Relaxed structures: SrZr0.25Hf0.75O3/SrHf0.25Ti0.75O3 on PbHf0.25Ti0.75O3(001)

Each layer is strained to the substrate's lattice, and an alloy is one ordered cell. In a superlattice, the layers' middles were held while the interfaces relaxed.

Bulk SrHf0.25Ti0.75O3, strained in its (001) plane, started from a⁻a⁻c⁻ tilts (SrHf0.25Ti0.75O3), relaxed in r2SCAN:
{"group": "P-1", "cell": {"a": 5.627, "b": 5.627, "c": 7.897, "alpha": 90.02, "beta": 90.15, "gamma": 90.0}, "sites": [["Hf", "1a", 0, 0, 0], ["O", "2i", 0.0008, 0.9707, 0.2583], ["O", "2i", 0.2208, 0.2933, 0.014], ["O", "2i", 0.2451, 0.7446, 0.5131], ["O", "2i", 0.2554, 0.2449, 0.4864], ["O", "2i", 0.2932, 0.7792, 0.9862], ["O", "2i", 0.4975, 0.4729, 0.7477], ["Sr", "2i", 0.0044, 0.4987, 0.7419], ["Sr", "2i", 0.4968, 0.9986, 0.2581], ["Ti", "1b", 0, 0, 0.5], ["Ti", "1e", 0.5, 0.5, 0], ["Ti", "1h", 0.5, 0.5, 0.5]]}

A superlattice of the two layers (13 Hf, 72 O, 24 Sr, 8 Ti and 3 Zr atoms), relaxed in r2SCAN:
120
Lattice="5.627 0 0 0 5.627 0 0.0096 -0.0558 49.0464" pbc="T T T"
O 3.88 1.059 0.009
O 4.561 3.874 0.001
O 2.707 2.779 2.04
O 0.109 5.579 2.029
Sr 2.798 0.03 2.077
Sr 0.019 2.85 2.076
Ti 5.627 0.103 3.946
O 4.288 1.42 3.88
O 4.154 4.229 3.883
O 1.443 1.314 4.049
Ti 2.818 2.915 3.981
O 1.377 4.126 4.054
Sr 2.823 0.053 5.884
O 2.961 2.758 5.924
Sr 5.622 2.859 5.883
O 5.475 5.564 5.862
O 1.247 1.628 7.788
O 1.653 4.364 7.789
Ti 2.817 2.792 7.898
Hf 0.003 5.606 7.898
O 3.981 1.221 8.007
O 4.387 3.956 8.009
Sr 0.012 2.769 9.937
O 2.665 2.799 9.891
O 0.169 5.607 9.938
Sr 2.81 5.576 9.936
O 4.253 1.405 11.741
O 4.195 4.216 11.742
Ti 2.819 2.782 11.847
Ti 0.005 5.595 11.847
O 1.442 1.348 11.952
O 1.384 4.158 11.954
Sr 2.827 -0.012 13.758
O 2.973 2.765 13.804
Sr 5.625 2.795 13.757
O 5.468 5.583 13.756
O 1.245 1.613 15.698
O 1.661 4.347 15.702
Ti 2.819 2.771 15.795
Hf 5.628 5.585 15.807
O 3.975 1.192 15.9
O 4.399 3.928 15.895
Sr 5.598 2.748 17.832
O 2.717 2.772 17.791
O 0.167 5.597 17.849
Sr 2.775 5.562 17.837
O 4.312 1.397 19.698
Ti 2.709 2.759 19.75
O 4.208 4.236 19.673
O 1.503 1.319 19.841
O 1.392 4.102 19.822
Ti 5.527 5.576 19.773
O 2.94 2.786 21.705
Sr 5.578 2.77 21.656
O 5.574 5.546 21.701
Sr 2.78 5.578 21.668
O 1.06 1.714 23.727
O 3.857 0.992 23.83
Hf 2.819 2.759 23.803
O 1.774 4.518 23.78
Zr 5.625 5.572 23.817
O 4.583 3.799 23.874
O 0.063 -0.02 25.923
Sr 0.021 2.745 25.916
O 2.765 2.735 25.91
Sr 2.81 5.568 25.915
O 4.572 1.692 28.007
Hf 2.82 2.752 28.016
O 1.07 3.816 28.028
O 3.89 4.501 27.983
Hf 0.013 5.569 28.02
O 1.766 1 28.052
Sr 0.007 2.753 30.117
O 2.836 2.77 30.122
Sr 2.833 5.56 30.118
O 5.617 5.566 30.114
O 3.865 0.995 32.23
O 1.062 1.714 32.23
Hf 2.823 2.756 32.23
O 4.584 3.799 32.23
O 1.781 4.518 32.23
Zr 0.009 5.57 32.23
Sr 0.009 2.757 34.338
O 2.823 2.757 34.333
O 0.009 5.57 34.342
Sr 2.823 5.57 34.338
O 1.762 1.005 36.434
O 4.575 1.696 36.434
Hf 2.823 2.757 36.434
O 1.071 3.818 36.434
O 3.884 4.508 36.435
Hf 0.009 5.57 36.434
Sr 0.009 2.757 38.53
O 2.823 2.756 38.536
O 0.01 5.571 38.527
Sr 2.823 5.57 38.53
O 3.868 0.999 40.641
O 1.06 1.716 40.624
Hf 2.821 2.758 40.631
O 4.581 3.802 40.638
O 1.782 4.52 40.621
Zr 0.011 5.571 40.631
Sr 0.017 2.765 42.732
O 2.793 2.755 42.726
O 0.039 5.56 42.737
Sr 2.816 5.575 42.732
O 1.758 1.008 44.846
O 4.576 1.695 44.79
Hf 2.826 2.757 44.82
O 3.884 4.508 44.796
Hf 5.635 5.571 44.822
O 1.077 3.822 44.853
Sr 2.838 -0.05 46.913
O 2.886 2.74 46.911
Sr 5.623 2.762 46.914
O 5.574 5.566 46.91
O 1.764 4.506 48.947
Hf 0.013 -0.056 48.99
O 1.067 1.694 48.955
Hf 2.82 2.756 49.001
